Relaxed point defects in HfSe2 (R-3m)

Each is one defect in a periodic cell, named by the atoms that it adds and removes. Nearby atoms may have rearranged, and its site needn't be the most stable one. Unless it was free, the lattice is the bulk crystal's, which may come from another functional.

One Se vacancy (Hf16Se31, charge +2), loosely relaxed in r2SCAN+rVV10:
47
Lattice="7.5033 -4.332 -6.8263 0 8.664 -6.8263 7.5033 4.332 6.8263" pbc="T T T"
Hf 7.504 4.343 -13.557
Se 7.507 -0.152 -8.454
Se 3.624 6.574 -8.46
Se 11.385 6.573 -8.462
Se 5.668 3.284 -8.342
Se 9.34 3.28 -8.341
Se 7.506 6.436 -8.325
Hf 7.502 1.901 -7.052
Hf 9.62 5.549 -7.04
Hf 5.39 5.552 -7.039
Hf 11.277 8.71 -6.75
Se 5.702 1.133 -5.309
Se 9.308 1.133 -5.318
Se 3.838 4.357 -5.303
Se 11.173 4.359 -5.303
Se 5.635 7.493 -5.297
Se 9.373 7.495 -5.306
Se 7.502 -2.155 -5.202
Se 1.881 7.569 -5.214
Se 13.132 7.568 -5.209
Se 7.505 4.341 -1.604
Se 1.873 1.075 -1.502
Se 5.607 1.077 -1.541
Se 9.402 1.073 -1.533
Se 13.139 1.079 -1.501
Se 3.732 4.313 -1.538
Se 11.275 4.314 -1.54
Se 5.633 7.608 -1.547
Se 9.378 7.602 -1.542
Se 7.505 10.848 -1.497
Hf 7.499 0.008 -0.003
Hf 5.659 3.261 -0.019
Hf 9.35 3.263 -0.018
Hf 3.765 6.492 -0.02
Hf 7.502 6.477 -0.013
Hf 11.25 6.49 -0.018
Hf 3.737 0.049 0.075
Hf 1.916 3.201 0.075
Hf 13.093 3.207 0.074
Hf 5.682 9.735 0.064
Hf 9.327 9.733 0.064
Se 3.784 2.176 1.604
Se 7.505 2.152 1.564
Se 11.227 2.175 1.602
Se 5.622 5.413 1.557
Se 9.386 5.418 1.554
Se 7.504 8.633 1.604

One Hf vacancy (Hf15Se32, charge -4), relaxed in r2SCAN+rVV10:
47
Lattice="7.5033 -4.332 -6.8263 0 8.664 -6.8263 7.5033 4.332 6.8263" pbc="T T T"
Se 7.507 0.015 -8.406
Se 5.644 3.258 -8.366
Se 9.366 3.259 -8.36
Se 3.765 6.491 -8.385
Se 7.503 6.484 -8.359
Se 11.244 6.489 -8.389
Hf 7.501 2.127 -6.791
Hf 3.754 2.169 -6.832
Hf 5.598 5.426 -6.793
Hf 9.412 5.43 -6.792
Hf 1.798 5.547 -6.821
Hf 11.397 8.659 -6.831
Se 7.505 -2.092 -5.267
Se 5.615 1.073 -5.293
Se 9.391 1.073 -5.296
Se 3.75 4.315 -5.286
Se 7.506 4.318 -5.273
Se 11.257 4.314 -5.289
Se 1.95 7.549 -5.257
Se 13.061 7.55 -5.255
Se 5.637 7.587 -5.29
Se 9.371 7.588 -5.285
Se 1.948 1.116 -1.583
Se 9.374 1.076 -1.55
Se 13.058 1.116 -1.579
Se 7.504 4.347 -1.565
Se 7.504 10.756 -1.572
Se 5.638 1.077 -1.549
Se 3.751 4.349 -1.549
Se 11.256 4.35 -1.545
Se 5.617 7.593 -1.542
Se 9.393 7.591 -1.543
Hf 3.611 0.002 -0.007
Hf 7.506 0.001 -0.005
Hf 1.796 3.118 -0.017
Hf 13.214 3.12 -0.017
Hf 5.598 3.236 -0.045
Hf 9.408 3.234 -0.044
Hf 3.753 6.497 -0.005
Hf 7.504 6.537 -0.046
Hf 5.708 9.88 0.006
Se 3.764 2.175 1.548
Se 7.502 2.181 1.526
Se 11.246 2.173 1.544
Se 5.643 5.405 1.526
Se 9.368 5.406 1.524
Se 7.503 8.651 1.566

One Hf vacancy (Hf15Se32, charge -3, atomic moments summing to 0.6 μB), relaxed in r2SCAN+rVV10:
47
Lattice="7.5033 -4.332 -6.8263 0 8.664 -6.8263 7.5033 4.332 6.8263" pbc="T T T"
Se 7.507 0.024 -8.352
Se 5.636 3.263 -8.362
Se 9.366 3.263 -8.367
Se 3.768 6.507 -8.399
Se 7.51 6.491 -8.361
Se 11.238 6.504 -8.41
Hf 5.708 -1.177 -6.764
Hf 9.301 -1.184 -6.763
Hf 7.503 2.156 -6.787
Hf 11.252 2.171 -6.832
Hf 5.602 5.438 -6.805
Hf 9.414 5.434 -6.804
Se 5.614 1.106 -5.266
Se 9.394 1.102 -5.271
Se 3.723 4.333 -5.311
Se 7.507 4.345 -5.273
Se 11.29 4.337 -5.3
Se 1.904 7.536 -5.291
Se 13.112 7.537 -5.287
Se 5.621 7.591 -5.293
Se 9.382 7.59 -5.298
Se 7.503 -2.076 -5.206
Se 1.897 1.125 -1.555
Se 5.624 1.073 -1.55
Se 13.108 1.129 -1.55
Se 7.501 4.32 -1.562
Se 5.614 7.558 -1.566
Se 9.4 7.558 -1.57
Se 7.503 10.744 -1.633
Se 9.384 1.076 -1.539
Se 3.725 4.332 -1.529
Se 11.286 4.329 -1.539
Hf 7.508 6.512 -0.05
Hf 5.709 9.844 -0.075
Hf 9.293 9.841 -0.074
Hf 3.595 0.008 -0.005
Hf 7.5 0.002 -0.005
Hf 11.416 -0.002 -0.006
Hf 5.599 3.22 -0.032
Hf 9.412 3.232 -0.033
Hf 11.255 6.493 -0.005
Se 7.509 2.175 1.526
Se 5.638 5.401 1.518
Se 9.369 5.403 1.53
Se 7.499 8.641 1.519
Se 3.771 2.163 1.577
Se 11.237 2.159 1.568

One interstitial Se atom (Hf16Se33, charge -2), loosely relaxed in r2SCAN+rVV10:
49
Lattice="7.5033 -4.332 -6.8263 0 8.664 -6.8263 7.5033 4.332 6.8263" pbc="T T T"
Hf 7.634 4.403 -13.089
Se 9.379 5.424 -11.316
Se 5.681 3.292 -8.478
Se 9.384 3.269 -8.415
Se 7.505 6.505 -8.396
Se 11.25 6.503 -8.391
Se 7.671 -0.061 -8.342
Se 3.774 6.692 -8.311
Hf 7.515 2.138 -6.896
Hf 5.594 5.436 -6.885
Hf 9.376 5.42 -6.827
Hf 9.378 -1.221 -6.311
Hf 3.618 8.732 -6.259
Se 5.56 1.119 -5.462
Se 3.741 4.242 -5.443
Se 7.477 4.314 -5.339
Se 11.28 4.313 -5.345
Se 9.383 7.597 -5.326
Se 6.999 -1.862 -5.175
Se 9.38 1.19 -5.213
Se 1.873 6.991 -5.183
Se 5.727 7.526 -5.198
Se 13.033 7.527 -5.196
Se 7.534 4.351 -1.796
Se 11.229 4.352 -1.794
Se 9.379 7.549 -1.799
Se 9.382 1.011 -1.651
Se 5.575 7.626 -1.652
Se 5.49 0.973 -1.488
Se 13.272 0.97 -1.497
Se 3.583 4.267 -1.518
Se 7.487 11.024 -1.485
Se 1.877 1.072 -1.209
Hf 5.654 3.273 -0.308
Hf 13.108 3.266 -0.307
Hf 9.381 9.692 -0.304
Hf 9.381 3.255 -0.213
Hf 7.5 6.496 -0.2
Hf 11.258 6.498 -0.199
Hf 3.746 6.464 -0.069
Hf 5.665 9.771 -0.059
Hf 7.477 0.027 -0.042
Hf 11.287 0.028 -0.043
Se 7.575 2.221 1.386
Se 11.183 2.221 1.389
Se 9.379 5.409 1.355
Se 5.701 5.452 1.372
Se 7.517 8.573 1.381
Se 4.257 2.47 1.644

One interstitial Se atom (Hf16Se33, charge -1, atomic moments summing to 0.7 μB), relaxed in r2SCAN+rVV10:
49
Lattice="7.5033 -4.332 -6.8263 0 8.664 -6.8263 7.5033 4.332 6.8263" pbc="T T T"
Hf 7.613 4.402 -13.208
Se 9.379 5.645 -11.361
Se 5.676 3.281 -8.475
Se 9.382 3.26 -8.389
Se 7.503 6.494 -8.386
Se 11.254 6.495 -8.383
Se 7.649 -0.058 -8.346
Se 3.77 6.659 -8.335
Hf 7.498 2.138 -6.879
Hf 5.597 5.425 -6.882
Hf 9.378 5.421 -6.81
Hf 9.379 -1.175 -6.408
Hf 3.642 8.733 -6.38
Se 5.559 1.082 -5.43
Se 3.74 4.253 -5.406
Se 7.479 4.308 -5.327
Se 11.279 4.308 -5.329
Se 9.382 7.596 -5.31
Se 6.984 -1.954 -5.156
Se 9.381 1.168 -5.215
Se 1.876 7.075 -5.194
Se 5.7 7.532 -5.225
Se 13.06 7.533 -5.224
Se 7.537 4.342 -1.775
Se 11.226 4.344 -1.774
Se 9.379 7.535 -1.765
Se 9.38 1.008 -1.655
Se 5.581 7.614 -1.649
Se 5.509 0.982 -1.507
Se 13.252 0.98 -1.512
Se 3.606 4.273 -1.522
Se 7.49 10.99 -1.508
Se 1.877 1.094 -1.281
Hf 5.678 3.285 -0.295
Hf 13.081 3.28 -0.294
Hf 9.381 9.704 -0.269
Hf 9.381 3.236 -0.192
Hf 7.498 6.519 -0.163
Hf 11.261 6.521 -0.162
Hf 3.762 6.467 -0.053
Hf 5.659 9.758 -0.055
Hf 7.489 0.019 -0.04
Hf 11.273 0.022 -0.04
Se 7.569 2.212 1.409
Se 11.19 2.212 1.413
Se 5.699 5.415 1.401
Se 9.38 5.403 1.362
Se 7.518 8.584 1.418
Se 4.272 2.379 1.668

One interstitial Hf atom (Hf17Se32, charge +4), loosely relaxed in r2SCAN+rVV10:
49
Lattice="7.5033 -4.332 -6.8263 0 8.664 -6.8263 7.5033 4.332 6.8263" pbc="T T T"
Se 11.306 6.536 -8.525
Se 7.503 -0.009 -8.429
Se 5.627 3.241 -8.445
Se 9.384 3.255 -8.437
Se 3.735 6.515 -8.429
Se 7.518 6.518 -8.436
Hf 7.494 2.17 -6.891
Hf 5.631 5.403 -6.91
Hf 5.626 -0.997 -6.843
Hf 9.336 -1.024 -6.84
Hf 11.168 2.175 -6.842
Hf 1.96 5.366 -6.843
Hf 9.284 5.366 -6.842
Hf 3.778 8.611 -6.838
Hf 7.473 8.607 -6.837
Se 7.471 -2.17 -5.318
Se 5.627 1.093 -5.313
Se 9.349 1.095 -5.258
Se 3.77 4.328 -5.317
Se 7.48 4.325 -5.308
Se 11.228 4.367 -5.323
Se 1.865 7.54 -5.315
Se 5.625 7.543 -5.275
Se 9.391 7.54 -5.315
Se 13.129 7.576 -5.346
Se 13.131 1.026 -1.691
Se 7.447 10.87 -1.705
Se 5.628 1.05 -1.592
Se 3.723 4.349 -1.584
Se 11.253 4.321 -1.605
Se 7.532 4.35 -1.583
Se 9.375 7.587 -1.612
Se 1.921 1.125 -1.51
Se 9.33 1.122 -1.509
Se 5.624 7.515 -1.502
Hf 5.627 3.247 -0.204
Hf 11.262 6.499 -0.066
Hf 0.049 0.019 0.024
Hf 11.205 0.024 0.027
Hf 9.421 3.306 -0.014
Hf 7.587 6.511 -0.017
Hf 5.631 9.693 0.021
Se 11.285 2.166 1.512
Se 7.528 8.696 1.511
Se 3.828 2.201 1.611
Se 7.424 2.2 1.609
Se 5.628 5.318 1.601
Se 9.404 5.427 1.565
Hf 5.624 3.254 3.451

Hf in place of one Se atom (Hf17Se31, charge +6), relaxed in r2SCAN+rVV10:
48
Lattice="7.5033 -4.332 -6.8263 0 8.664 -6.8263 7.5033 4.332 6.8263" pbc="T T T"
Hf 7.503 4.33 -13.528
Se 7.503 -0.221 -8.529
Se 5.644 3.224 -8.441
Se 9.361 3.222 -8.445
Se 3.649 6.534 -8.437
Se 11.36 6.538 -8.441
Se 7.507 6.381 -8.318
Hf 7.502 1.86 -7.165
Hf 5.411 5.426 -7.074
Hf 9.603 5.424 -7.079
Hf 3.85 2.065 -6.858
Hf 11.157 2.069 -6.858
Hf 1.827 5.476 -6.712
Hf 13.179 5.476 -6.714
Se 5.735 1.102 -5.354
Se 9.273 1.1 -5.358
Se 3.801 4.272 -5.353
Se 11.206 4.274 -5.351
Se 7.501 -2.16 -5.2
Se 5.719 7.345 -5.194
Se 9.292 7.344 -5.198
Se 1.908 7.574 -5.175
Se 13.104 7.573 -5.172
Hf 7.504 6.697 -3.184
Se 7.505 4.464 -1.817
Se 5.599 0.971 -1.554
Se 9.409 0.97 -1.552
Se 3.714 4.277 -1.604
Se 11.292 4.276 -1.608
Se 5.693 7.624 -1.591
Se 9.316 7.624 -1.591
Se 1.856 1.018 -1.533
Se 13.15 1.019 -1.526
Se 7.503 10.843 -1.481
Hf 5.553 3.18 -0.075
Hf 9.455 3.181 -0.074
Hf 3.663 0.035 0.02
Hf 7.503 -0.013 -0.03
Hf 11.34 0.033 0.028
Hf 1.871 3.164 0.029
Hf 13.133 3.168 0.03
Hf 7.503 6.456 0.205
Se 7.504 2.194 1.446
Se 5.58 5.349 1.503
Se 9.425 5.349 1.504
Se 3.785 2.147 1.566
Se 11.223 2.148 1.569
Se 7.502 8.636 1.625
